Relaxed crystal structures

MnAgAs (P4/nmm), relaxed in r2SCAN:
{"group": "P4/nmm", "origin": 2, "cell": {"a": 4.101, "c": 6.389}, "sites": [["Ag", "2c", 0.25, 0.25, 0.3515], ["Mn", "2a", 0.75, 0.25, 0], ["As", "2c", 0.25, 0.25, 0.7646]]}
